Relaxed structures from a DFT study of the reaction O-H* + Si2Cl6 → O-Si(SiCl3)Cl2* + HCl (first ligand exchange; SiCl3 = trichlorosilyl) on hydroxylated α-Al2O3(0001), with 15.3 bridging OH per nm²

They can include metastable forms and reference structures, such as a clean host or a free molecule. Learned potentials proposed many of the starting structures, and made any amorphous part.

A slab (Al49Cl5H20O84Si2), relaxed in r2SCAN+rVV10 with the first 35 atoms held:
160
Lattice="12.5758 0 0 -6.2879 10.891 0 0 0 27.5" pbc="T T F"
Al 0.001 0 6
Al 8.085 1.556 6
Al 3.594 3.112 6
Al -0.897 4.668 6
Al 7.187 6.224 6
Al 2.696 7.78 6
Al -1.796 9.335 6
O 11.002 0.59 6.137
O 1.299 1.069 6.137
O 3.871 1.453 6.137
O 6.511 2.146 6.137
O 9.383 2.625 6.137
O -0.621 3.009 6.137
O 2.019 3.702 6.137
O 4.892 4.181 6.137
O 7.464 4.565 6.137
O -2.472 5.258 6.137
O 0.401 5.737 6.137
O 2.972 6.121 6.137
O 5.612 6.814 6.137
O -4.091 7.293 6.137
O -1.519 7.677 6.137
O 1.121 8.369 6.137
O 3.994 8.848 6.137
O 6.565 9.233 6.137
O -3.37 9.925 6.137
O -0.498 10.404 6.137
O 2.074 10.788 6.137
Al 5.39 1.038 7.002
Al 0.899 2.594 7.002
Al 8.984 4.149 7.002
Al 4.492 5.705 7.002
Al 0.001 7.261 7.002
Al -4.49 8.817 7.002
Al 3.594 10.373 7.002
Al 2.694 0.515 7.282
Al 10.777 2.071 7.283
Al 6.293 3.629 7.281
Al 1.797 5.191 7.275
Al -2.696 6.745 7.28
Al 5.392 8.299 7.282
Al 0.9 9.857 7.282
O 4.272 0.072 8.283
O 6.786 0.562 8.28
O 9.597 0.932 8.281
O -0.217 1.623 8.287
O 2.294 2.117 8.283
O 5.107 2.492 8.283
O 7.871 3.174 8.284
O 10.386 3.662 8.281
O 0.613 4.044 8.284
O 3.379 4.728 8.278
O 5.893 5.22 8.28
O 8.703 5.595 8.278
O -1.115 6.291 8.27
O 1.4 6.784 8.278
O 4.212 7.155 8.271
O 6.975 7.842 8.277
O -3.093 8.341 8.273
O -0.286 8.716 8.279
O 2.474 9.403 8.278
O 4.991 9.894 8.277
O -4.778 10.27 8.278
Al 3.6 3.108 9.136
Al -0.911 4.67 9.136
Al 8.088 1.551 9.164
Al 7.199 6.221 9.157
Al 2.704 7.793 9.157
Al -1.804 9.339 9.159
Al 6.284 10.882 9.158
Al 5.39 1.034 9.621
Al 0.888 2.575 9.604
Al 8.98 4.139 9.624
Al 4.521 5.71 9.593
Al -0.016 7.29 9.596
Al -4.494 8.811 9.615
Al 3.588 10.371 9.625
O 0.2 5.632 10.432
O 2.988 6.342 10.418
O 5.816 6.695 10.447
O -1.532 7.899 10.448
O 8.353 0.118 10.468
O 11.185 0.476 10.477
O 1.103 0.958 10.471
O 3.852 1.688 10.467
O 6.686 2.038 10.478
O 9.204 2.513 10.478
O -0.587 3.229 10.51
O 2.199 3.614 10.465
O 4.688 4.088 10.493
O 7.463 4.781 10.47
O -2.276 5.139 10.454
O 8.31 7.179 10.464
O 1.306 8.231 10.479
O 3.798 8.734 10.456
O 6.558 9.446 10.459
O -3.192 9.813 10.465
O -0.689 10.296 10.466
Al 1.793 5.253 11.182
Al 2.679 0.509 11.393
Al 10.783 2.06 11.436
Al 6.296 3.629 11.419
Al -2.686 6.74 11.394
Al 5.383 8.272 11.389
Al 0.902 9.847 11.408
Al 8.06 1.57 11.744
Al 3.586 3.121 11.7
Al -0.907 4.683 11.708
Al 7.18 6.237 11.732
Al -1.82 9.362 11.736
Al 6.247 10.857 11.733
Al 2.656 7.768 11.771
O 4.233 7.284 12.488
O -0.269 8.87 12.529
O 4.039 0.007 12.611
O 6.92 0.443 12.601
O 9.594 1.106 12.581
O 2.35 2.077 12.554
O 5.082 2.672 12.588
O 7.653 3.096 12.634
O -1.985 3.556 12.593
O 6.022 5.12 12.597
O 8.727 5.755 12.565
O -1.272 6.204 12.584
O 1.615 6.524 12.633
H -0.564 6.871 12.594
O 6.77 7.754 12.614
O -2.927 8.213 12.611
O 2.257 9.294 12.633
O 5.109 9.735 12.589
O -4.769 10.446 12.564
H 4.794 0.614 12.673
O -0.477 1.438 12.685
H 1.103 3.402 12.68
H 8.389 3.728 12.667
O 0.758 4.321 12.667
O 3.167 4.686 12.693
H 3.934 5.307 12.689
H 7.523 8.365 12.654
H 3.028 9.882 12.687
H 0.325 1.904 12.925
H 4.339 7.32 13.446
H 7.216 0.17 13.473
H 9.784 1.286 13.502
H 2.562 1.964 13.491
H 5.22 2.867 13.516
H -1.793 3.451 13.53
H 6.308 4.9 13.487
H 8.912 5.956 13.485
H -2.573 7.972 13.475
H -0.093 8.899 13.473
H 5.396 9.46 13.462
H -4.559 10.571 13.49
Si 1.809 5.377 13.876
Cl 2.051 3.503 15.133
Cl 3.268 6.42 15.124
Cl -0.793 7.799 15.434
Cl -1.555 4.591 15.539
Si 0.092 5.885 15.491
Cl 0.78 5.812 17.419

A slab (Al49Cl5H20O84Si2), relaxed in r2SCAN+rVV10 with the first 35 atoms held:
160
Lattice="12.5758 0 0 -6.2879 10.891 0 0 0 27.5" pbc="T T F"
Al 0.001 0 6
Al 8.085 1.556 6
Al 3.594 3.112 6
Al -0.897 4.668 6
Al 7.187 6.224 6
Al 2.696 7.78 6
Al -1.796 9.335 6
O 11.002 0.59 6.137
O 1.299 1.069 6.137
O 3.871 1.453 6.137
O 6.511 2.146 6.137
O 9.383 2.625 6.137
O -0.621 3.009 6.137
O 2.019 3.702 6.137
O 4.892 4.181 6.137
O 7.464 4.565 6.137
O -2.472 5.258 6.137
O 0.401 5.737 6.137
O 2.972 6.121 6.137
O 5.612 6.814 6.137
O -4.091 7.293 6.137
O -1.519 7.677 6.137
O 1.121 8.369 6.137
O 3.994 8.848 6.137
O 6.565 9.233 6.137
O -3.37 9.925 6.137
O -0.498 10.404 6.137
O 2.074 10.788 6.137
Al 5.39 1.038 7.002
Al 0.899 2.594 7.002
Al 8.984 4.149 7.002
Al 4.492 5.705 7.002
Al 0.001 7.261 7.002
Al -4.49 8.817 7.002
Al 3.594 10.373 7.002
Al 2.695 0.52 7.284
Al 10.78 2.073 7.281
Al 6.289 3.63 7.28
Al 1.798 5.187 7.282
Al -2.696 6.742 7.277
Al 5.39 8.3 7.282
Al 0.901 9.855 7.28
O 4.278 0.067 8.284
O 6.788 0.557 8.279
O 9.599 0.932 8.276
O -0.213 1.625 8.281
O 2.298 2.125 8.293
O 5.108 2.491 8.284
O 7.868 3.173 8.278
O 10.38 3.669 8.273
O 0.619 4.048 8.289
O 3.375 4.728 8.287
O 5.885 5.221 8.277
O 8.696 5.598 8.27
O -1.116 6.289 8.276
O 1.4 6.779 8.279
O 4.201 7.15 8.28
O 6.971 7.847 8.272
O -3.089 8.339 8.274
O -0.284 8.711 8.28
O 2.478 9.399 8.276
O 4.995 9.897 8.276
O -4.771 10.272 8.277
Al -0.905 4.665 9.142
Al 7.184 6.222 9.139
Al -1.797 9.334 9.149
Al 0.006 0.005 9.158
Al 8.088 1.55 9.153
Al 3.602 3.11 9.161
Al 2.693 7.781 9.152
Al 5.391 1.034 9.618
Al 0.898 2.6 9.627
Al 8.969 4.141 9.607
Al 4.49 5.704 9.613
Al -0.004 7.267 9.601
Al -4.492 8.824 9.606
Al 3.601 10.372 9.61
O 5.806 6.708 10.443
O 8.303 7.185 10.44
O 3.819 8.732 10.445
O 8.367 0.118 10.455
O 11.19 0.48 10.468
O 1.117 0.97 10.471
O 3.867 1.679 10.466
O 6.694 2.03 10.468
O 9.193 2.516 10.465
O -0.63 3.238 10.461
O 2.203 3.617 10.529
O 4.684 4.081 10.495
O 7.455 4.785 10.451
O -2.301 5.145 10.452
O 0.189 5.647 10.465
O 2.972 6.306 10.486
O -1.52 7.893 10.469
O 1.315 8.239 10.463
O 6.573 9.467 10.454
O -3.176 9.814 10.46
O -0.669 10.285 10.475
Al 2.702 0.51 11.396
Al 10.775 2.068 11.393
Al 6.289 3.634 11.395
Al 1.739 5.213 11.389
Al -2.722 6.736 11.372
Al 5.419 8.309 11.392
Al 0.938 9.834 11.369
Al 12.555 0.019 11.741
Al 8.055 1.572 11.728
Al 3.583 3.126 11.744
Al -0.96 4.689 11.704
Al 7.175 6.252 11.7
Al 2.771 7.77 11.725
Al -1.802 9.345 11.714
O 8.69 5.753 12.545
O 6.946 0.403 12.607
O 9.596 1.098 12.568
O -0.43 1.545 12.629
O 2.452 1.986 12.596
O 5.125 2.65 12.56
O 7.644 3.096 12.623
O 10.512 3.554 12.602
O 0.574 4.268 12.566
O 6.01 5.154 12.551
O -1.396 6.19 12.635
H 4.588 6.423 12.59
O 1.662 6.649 12.647
O 4.296 7.348 12.574
O 6.807 7.779 12.588
O -2.956 8.229 12.578
H 7.563 8.388 12.609
O -0.257 8.798 12.593
O 2.291 9.289 12.589
O 5.125 9.775 12.58
O -4.761 10.438 12.565
O -2.199 10.855 12.627
H 4.83 0.592 12.658
H 0.324 2.157 12.67
H 8.394 3.712 12.665
H -0.797 6.941 12.71
H 3.043 9.901 12.665
O 3.177 4.608 12.84
H 0.864 7.171 12.788
H 7.342 0.141 13.442
H -1.687 3.289 13.444
H 5.366 9.411 13.435
H 9.773 1.325 13.481
H 2.738 1.727 13.475
H 5.34 2.832 13.477
H 0.604 4.553 13.481
H 6.24 4.939 13.458
H 8.867 5.964 13.46
H -2.693 7.991 13.469
H -0.124 9.143 13.48
H -4.599 10.631 13.488
Si 3.121 4.831 14.421
Cl 1.781 3.511 15.333
Cl 4.926 4.304 15.338
Cl 0.519 7.185 15.521
Cl 3.59 8.472 15.473
Si 2.528 6.751 15.659
Cl 2.805 6.137 17.598
